Relaxed surfaces of Nd2Fe15Co2 (R-3m)

Miller indices refer to the conventional cell with roughly a = 8.7 Å, c = 12.6 Å. A slab's termination, or an adsorbate's site, needn't be the most stable one. Unless it was free, the lattice is the bulk crystal's, which may come from another functional.

A (10-11) slab (8 Co, 60 Fe and 8 Nd atoms, net moment 175.4 μB), relaxed in r2SCAN:
76
Lattice="8.5818 0 0 0 9.7306 0 0 0 28.3129" pbc="T T F"
Fe 4.291 5.408 7.81
Nd 4.291 2.376 8.718
Nd 0 7.123 8.686
Fe 2.217 4.722 8.854
Fe 6.365 4.722 8.854
Fe 2.03 9.477 8.895
Fe 6.552 9.477 8.895
Fe 1.167 2.163 9.147
Fe 7.415 2.163 9.147
Fe 3.088 7.04 9.16
Fe 5.494 7.04 9.16
Fe 0 4.229 9.988
Fe 4.291 9.129 9.952
Co 0 0.04 10.321
Co 4.291 4.929 10.399
Fe 2.538 1.11 10.917
Fe 6.044 1.11 10.917
Fe 2.116 3.52 10.956
Fe 6.465 3.52 10.956
Fe 1.722 5.966 10.96
Fe 6.86 5.966 10.96
Fe 2.179 8.372 10.968
Fe 6.403 8.372 10.968
Co 0 2.036 11.586
Co 4.291 6.92 11.589
Fe 4.291 2.814 11.889
Fe 0 7.709 11.897
Fe 3.033 4.855 12.8
Fe 5.549 4.855 12.8
Fe 1.256 9.719 12.788
Fe 7.325 9.719 12.788
Fe 2.104 2.357 13.117
Fe 6.478 2.357 13.117
Fe 2.168 7.23 13.142
Fe 6.414 7.23 13.142
Nd 4.291 9.618 13.142
Nd 0 4.747 13.157
Fe 0 1.615 14.159
Fe 4.291 6.493 14.153
Fe 2.123 0.878 15.171
Fe 6.459 0.878 15.171
Nd 4.291 3.362 15.156
Fe 2.187 5.751 15.196
Fe 6.395 5.751 15.196
Nd 0 8.221 15.171
Fe 1.258 3.253 15.513
Fe 7.324 3.253 15.513
Fe 3.034 8.12 15.525
Fe 5.547 8.12 15.525
Fe 4.291 0.399 16.416
Fe 0 5.295 16.424
Co 0 1.188 16.723
Co 4.291 6.073 16.727
Fe 2.112 9.467 17.345
Fe 6.47 9.467 17.345
Fe 2.569 2.142 17.353
Fe 6.013 2.142 17.353
Fe 2.174 4.588 17.357
Fe 6.407 4.588 17.357
Fe 1.753 6.998 17.396
Fe 6.828 6.998 17.396
Co 0 3.18 17.914
Co 4.291 8.068 17.992
Fe 4.291 3.88 18.325
Fe 0 8.71 18.361
Fe 1.203 1.069 19.153
Fe 7.378 1.069 19.153
Fe 3.124 5.946 19.166
Fe 5.458 5.946 19.166
Fe 2.261 8.362 19.418
Fe 6.321 8.362 19.418
Fe 2.074 3.386 19.459
Fe 6.508 3.386 19.459
Nd 4.291 0.985 19.627
Nd 0 5.732 19.595
Fe 0 2.7 20.503

A (10-11) slab (4 Co, 30 Fe and 4 Nd atoms, net moment 87.6 μB), relaxed in r2SCAN with the first 13 atoms held:
38
Lattice="6.4872 0 0 -0.8108 6.4363 0 0 0 27.29" pbc="T T F"
Co 4.926 1.377 11.55
Fe 0.726 5.081 11.933
Fe 0.844 0.924 12.823
Fe 4.866 5.483 12.823
Fe -0.371 3.136 13.124
Nd 2.919 3.147 13.134
Fe 2.518 6.412 13.124
Fe 5.271 1.073 14.156
Fe 0.726 2.169 15.189
Nd 0.325 5.434 15.179
Fe 3.615 5.445 15.189
Fe 3.21 1.222 15.489
Fe 4.866 3.098 15.489
Fe 6.102 0.339 7.826
Nd 1.086 4.764 8.676
Fe 1.512 1.459 8.842
Fe 4.418 4.753 8.842
Fe 4.069 0.548 9.15
Fe 5.642 2.33 9.15
Fe 3.269 2.838 10.007
Co 6.44 0.041 10.392
Fe 2.43 0.726 10.953
Fe 0.845 2.63 10.951
Fe 5.259 3.935 10.953
Fe 3.173 5.269 10.951
Fe 2.533 3.487 16.42
Co 5.582 0.798 16.716
Fe 1.597 1.401 17.337
Fe 4.486 4.676 17.337
Fe 0.081 3.321 17.373
Fe 2.392 5.941 17.373
Co 4.097 2.108 17.972
Fe -0.072 5.784 18.343
Fe -0.012 1.592 19.171
Fe 4.095 6.249 19.171
Fe 2.556 0.763 19.395
Fe 5.238 3.805 19.395
Nd 2.128 3.844 19.581

A (11-20) slab (6 Co, 45 Fe and 6 Nd atoms, net moment 131 μB), relaxed in r2SCAN with the first 19 atoms held:
57
Lattice="6.4872 0 0 1.6215 9.5946 0 0 0 27.1414" pbc="T T F"
Fe 2.466 3.398 12.051
Fe 5.643 6.196 12.051
Fe 0 0 12.588
Fe 0.405 2.399 12.945
Fe 4.951 3.904 12.906
Fe 3.158 5.69 12.906
Fe 1.216 7.196 12.945
Fe 2.347 0.893 12.984
Fe 5.761 8.702 12.984
Fe 0.811 4.797 13.302
Fe 4.832 1.399 13.839
Fe 3.277 8.196 13.839
Fe 3.244 0 15.091
Co 0.75 0.888 15.091
Fe 6.047 3.248 15.091
Nd 2.758 3.263 15.091
Fe 2.061 6.346 15.091
Nd 5.351 6.332 15.091
Co 7.358 8.707 15.091
Fe 4.753 1.324 7.796
Fe 3.356 8.271 7.796
Fe 0.811 4.797 8.308
Fe 2.338 0.902 8.674
Fe 4.861 3.839 8.693
Fe 3.248 5.756 8.693
Fe 5.771 8.693 8.674
Fe 6.733 2.421 8.758
Fe 1.375 7.173 8.758
Fe 0 0 9.046
Fe 2.393 3.438 9.505
Fe 5.716 6.156 9.505
Nd 4.502 1.52 10.805
Fe 1.256 1.56 10.794
Co 6.521 3.918 10.841
Fe 4.054 4.797 10.777
Co 1.588 5.677 10.841
Fe 6.853 8.034 10.794
Nd 3.606 8.075 10.805
Fe 4.819 1.397 16.369
Fe 3.29 8.197 16.369
Fe 0.811 4.797 16.755
Fe 0.433 2.379 17.168
Fe 7.676 7.216 17.168
Fe 2.393 0.885 17.283
Fe 4.91 3.862 17.267
Fe 3.199 5.732 17.267
Fe 5.716 8.709 17.283
Fe 0 0 17.551
Fe 2.53 3.417 18.185
Fe 5.579 6.178 18.185
Co 6.509 3.938 18.981
Co 1.599 5.657 18.981
Fe 1.234 1.727 19.306
Fe 6.875 7.868 19.306
Nd 4.641 1.518 19.406
Nd 3.468 8.077 19.406
Fe 4.054 4.797 19.478

A (11-23) slab (8 Co, 60 Fe and 8 Nd atoms, net moment 174.6 μB), relaxed in r2SCAN with the first 27 atoms held:
76
Lattice="6.4872 0 0 -0.8108 13.7375 0 0 0 28.0061" pbc="T T F"
Fe 1.536 3.41 12.404
Nd 1.136 10.253 12.444
Fe 2.433 5.696 12.505
Fe 4.426 10.258 12.458
Fe 5.271 12.565 12.505
Fe 0.44 1.134 12.552
Nd 3.729 1.139 12.565
Fe 3.329 7.982 12.606
Co 4.926 6.006 13.337
Fe 5.676 3.351 13.379
Fe 0.844 7.357 13.379
Fe 3.21 12.076 13.754
Fe 0.726 13.054 13.929
Fe 5.271 8.544 14.003
Fe 3.329 4.034 14.077
Fe 0.844 5.012 14.252
Fe 5.676 -0.001 14.628
Fe 3.21 9.731 14.628
Co 5.616 11.082 14.669
Nd 1.136 2.211 15.441
Fe 0.726 9.106 15.4
Fe 4.426 2.216 15.454
Fe 5.271 4.523 15.501
Fe -0.371 6.83 15.549
Fe 1.622 11.392 15.501
Nd 2.919 6.836 15.562
Fe 2.518 13.678 15.603
Fe 5.131 0.581 7.925
Fe 2.331 1.467 8.035
Fe 0.009 2.288 8.671
Fe 4.188 12.101 8.725
Co 0.029 13.495 8.865
Nd 1.935 4.669 9.397
Fe 1.457 11.534 9.392
Fe 5.223 4.541 9.519
Fe 6.071 6.815 9.511
Fe 3.363 0.007 9.579
Fe 4.159 2.288 9.587
Nd 3.516 9.092 9.585
Fe 0.238 9.217 9.724
Fe 1.727 1.756 10.43
Fe 5.69 11.397 10.357
Co 5.822 0.336 10.464
Fe 4.072 6.355 10.846
Fe 6.085 2.851 11.008
Fe 1.49 7.362 10.954
Fe 3.334 12.015 11.06
Fe 0.879 13.071 11.293
Fe 3.969 3.997 11.611
Fe 5.65 8.051 11.603
Co -0.051 5.36 11.679
Co 4.105 11.716 16.334
Fe 4.886 9.032 16.405
Fe 0.084 13.083 16.405
Fe 3.191 4.016 16.709
Fe 0.735 5.033 16.893
Fe 5.272 0.51 17.005
Fe 2.57 9.73 17.064
Fe -0.009 10.704 17.172
Fe 3.173 1.616 17.608
Co 5.561 3.038 17.557
Fe 4.904 5.69 17.631
Fe 3.837 7.807 18.319
Fe 0.719 1.06 18.43
Fe 1.549 3.333 18.433
Fe 2.521 5.626 18.508
Nd 0.526 7.982 18.524
Fe 4.484 10.206 18.54
Fe 5.294 12.519 18.459
Nd 2.117 12.406 18.611
Co 4.058 3.652 19.193
Fe 4.865 1.028 19.348
Fe 0.053 4.998 19.3
Fe 2.559 1.898 19.996
Fe 4.387 5.953 19.982
Fe 6.196 2.778 20.077

A (01-12) slab (6 Co, 45 Fe and 6 Nd atoms, net moment 129.9 μB), relaxed in r2SCAN with the first 19 atoms held:
57
Lattice="6.4872 0 0 0 8.5818 0 0 0 29.0621" pbc="T T F"
Fe 5.271 2.145 12.557
Fe 5.271 6.436 12.557
Nd 2.919 4.291 13.422
Fe 6.116 4.291 13.407
Fe 3.21 1.251 13.557
Fe 3.21 7.331 13.557
Co 5.616 0 14.068
Fe 0.726 2.107 14.063
Fe 0.726 6.475 14.063
Fe 1.622 0 14.956
Fe 4.866 2.502 14.956
Fe 4.866 6.079 14.956
Co 4.115 0 15.844
Fe 2.518 2.107 15.849
Fe 2.518 6.475 15.849
Fe 0.034 1.251 16.355
Fe 0.034 7.331 16.355
Nd 0.325 4.291 16.49
Fe 3.615 4.291 16.505
Fe 6.185 2.417 7.84
Fe 6.185 6.165 7.84
Nd 3.523 0 8.536
Fe 0.204 0 8.749
Fe 4.039 3.084 8.838
Fe 4.039 5.498 8.838
Fe 1.522 2.14 9.333
Co 6.444 4.291 9.309
Fe 1.522 6.442 9.333
Fe 5.641 1.774 10.124
Fe 5.641 6.807 10.124
Fe 2.404 4.291 10.179
Fe 3.326 2.183 11.056
Co 4.953 4.291 11.103
Fe 3.326 6.399 11.056
Fe 4.422 0 11.635
Fe 0.838 3.031 11.575
Fe 0.838 5.551 11.575
Nd 1.139 0 11.705
Fe 4.465 2.131 17.363
Fe 4.465 6.451 17.363
Nd 2.125 0 18.227
Fe 5.327 0 18.271
Fe 2.37 3.027 18.317
Fe 2.37 5.555 18.317
Co 4.724 4.291 18.756
Fe 6.401 2.157 18.914
Fe 6.401 6.424 18.914
Fe 0.736 4.291 19.699
Fe 4.062 1.809 19.802
Fe 4.062 6.773 19.802
Co 3.273 4.291 20.497
Fe 1.807 2.26 20.631
Fe 1.807 6.322 20.631
Fe 3.033 0 21.12
Fe 5.535 3.096 21.061
Fe 5.535 5.486 21.061
Nd 6.273 0 21.215
